Relaxed structures: Fm-3m LiF(100) on Amm2 BaTiO3(100)

2 cells of LiF(100) on 1 of BaTiO3(100), with [010] along [011]; the film is strained by +1.3% and +1.1% in the plane and −0.5% along its normal. The learned potential PET-MAD placed the film on the substrate, for up to three pairs of terminations. DFT then relaxed up to 6 Å on each side of the interface, with the rest of the substrate held and the rest of the film rigid, and the same atoms of each slab alone.

The interface (5 Ba, 18 F, 18 Li, 15 O and 5 Ti atoms), relaxed in r2SCAN+rVV10:
61
Lattice="4.0134 0 0 0.0106 4.0134 0 0 0 50.4" pbc="T T F"
O 2.067 2.065 7.3
Ba 0.015 4.011 7.348
O 2.048 0.068 9.207
O 0.071 2.046 9.207
Ti 1.984 1.973 9.193
Ba 0.006 0.003 11.244
O 2.067 2.062 11.235
O 2.055 0.081 13.205
Ti 1.97 1.965 13.205
O 0.087 2.055 13.205
Ba 0.005 0.005 15.191
O 2.067 2.062 15.191
O 2.055 0.081 17.177
Ti 1.97 1.965 17.177
O 0.087 2.055 17.177
Ba 0.005 0.005 19.163
O 2.067 2.062 19.163
O 2.06 0.096 21.144
Ti 1.954 1.951 21.132
O 0.101 2.06 21.144
O 2.076 2.071 23.13
Ba 0.004 0.005 23.199
Ti 1.95 1.946 25.028
O 2.082 0.126 25.119
O 0.131 2.082 25.119
F 2.102 2.098 27.104
Li 2.103 0.07 27.206
Li 0.074 2.105 27.206
F 0.087 0.088 27.363
Li 0.087 0.089 29.226
F 2.093 0.087 29.237
F 0.09 2.096 29.238
Li 2.095 2.092 29.284
F 0.086 0.089 31.223
Li 2.093 0.088 31.219
Li 0.09 2.095 31.218
F 2.098 2.095 31.221
Li 0.086 0.09 33.196
F 2.093 0.09 33.196
F 0.091 2.097 33.196
Li 2.098 2.097 33.196
F 0.086 0.09 35.169
Li 2.093 0.09 35.169
Li 0.091 2.097 35.169
F 2.098 2.097 35.169
Li 0.086 0.09 37.141
F 2.093 0.09 37.141
F 0.091 2.097 37.141
Li 2.098 2.097 37.141
F 0.086 0.09 39.114
Li 2.093 0.09 39.114
Li 0.091 2.097 39.114
F 2.098 2.097 39.114
Li 0.092 0.091 41.1
F 2.094 0.09 41.088
F 0.092 2.096 41.088
Li 2.104 2.098 41.1
Li 2.095 0.088 43.021
Li 0.094 2.095 43.021
F 0.089 0.09 43.101
F 2.101 2.097 43.101

The strained slab of Fm-3m LiF(100) alone (18 F and 18 Li atoms), relaxed in r2SCAN+rVV10:
36
Lattice="4.0134 0 0 0.0106 4.0134 0 0 0 30.24" pbc="T T F"
F 0.088 0.092 7.202
F 2.1 2.099 7.201
Li 2.095 0.09 7.261
Li 0.093 2.097 7.261
Li 0.087 0.091 9.186
F 2.094 0.092 9.2
F 0.093 2.099 9.2
Li 2.099 2.097 9.188
F 0.087 0.093 11.173
Li 2.092 0.092 11.173
Li 0.091 2.099 11.173
F 2.099 2.1 11.172
Li 0.086 0.094 13.149
F 2.093 0.094 13.149
F 0.091 2.1 13.149
Li 2.098 2.1 13.149
F 0.086 0.094 15.122
Li 2.093 0.094 15.122
Li 0.091 2.1 15.122
F 2.098 2.1 15.122
Li 0.086 0.094 17.094
F 2.093 0.094 17.094
F 0.091 2.1 17.094
Li 2.098 2.1 17.094
F 0.086 0.094 19.067
Li 2.093 0.094 19.067
Li 0.091 2.1 19.067
F 2.098 2.1 19.067
F 2.094 0.093 21.041
F 0.092 2.1 21.041
Li 0.092 0.095 21.053
Li 2.104 2.102 21.053
Li 2.095 0.092 22.974
Li 0.094 2.099 22.974
F 0.088 0.094 23.054
F 2.1 2.101 23.054

The interface (5 Ba, 18 F, 18 Li, 15 O and 5 Ti atoms), relaxed in r2SCAN+rVV10:
61
Lattice="4.0134 0 0 0.0106 4.0134 0 0 0 50.4" pbc="T T F"
O 2.101 0.146 7.083
O 0.157 2.097 7.081
Ti 1.956 1.95 7.202
Ba 0.008 0.006 8.999
O 2.075 2.068 9.081
O 2.066 0.1 11.068
Ti 1.951 1.947 11.084
O 0.108 2.064 11.068
Ba 0.005 0.005 13.049
O 2.067 2.062 13.049
O 2.055 0.081 15.034
Ti 1.97 1.965 15.034
O 0.087 2.055 15.034
Ba 0.005 0.005 17.02
O 2.067 2.062 17.02
O 2.055 0.081 19.006
Ti 1.97 1.965 19.006
O 0.087 2.055 19.006
Ba 0.006 0.006 20.968
O 2.066 2.061 20.983
O 2.049 0.071 22.997
O 0.075 2.048 22.997
Ti 1.983 1.975 23.014
Ba 0.007 0.004 24.868
O 2.064 2.061 24.923
Li 2.056 2.056 26.936
F 2.057 0.056 27.359
F 0.055 2.065 27.357
Li 0.059 0.063 27.718
F 0.051 0.059 29.5
Li 2.058 0.058 29.459
Li 0.055 2.066 29.461
F 2.062 2.064 29.474
Li 2.062 2.064 31.443
Li 0.05 0.058 31.478
F 2.058 0.058 31.456
F 0.056 2.065 31.456
F 0.051 0.058 33.436
Li 2.058 0.058 33.436
Li 0.057 2.065 33.436
F 2.063 2.065 33.436
Li 0.051 0.058 35.408
F 2.058 0.058 35.408
F 0.057 2.065 35.408
Li 2.063 2.065 35.408
F 0.051 0.058 37.381
Li 2.058 0.058 37.381
Li 0.057 2.065 37.381
F 2.063 2.065 37.381
Li 0.051 0.058 39.353
F 2.058 0.058 39.353
F 0.057 2.065 39.353
Li 2.063 2.065 39.353
F 0.053 0.058 41.328
Li 2.064 0.06 41.339
Li 0.062 2.066 41.339
F 2.065 2.064 41.328
Li 0.054 0.056 43.261
F 2.061 0.059 43.341
F 0.059 2.065 43.341
Li 2.066 2.063 43.261
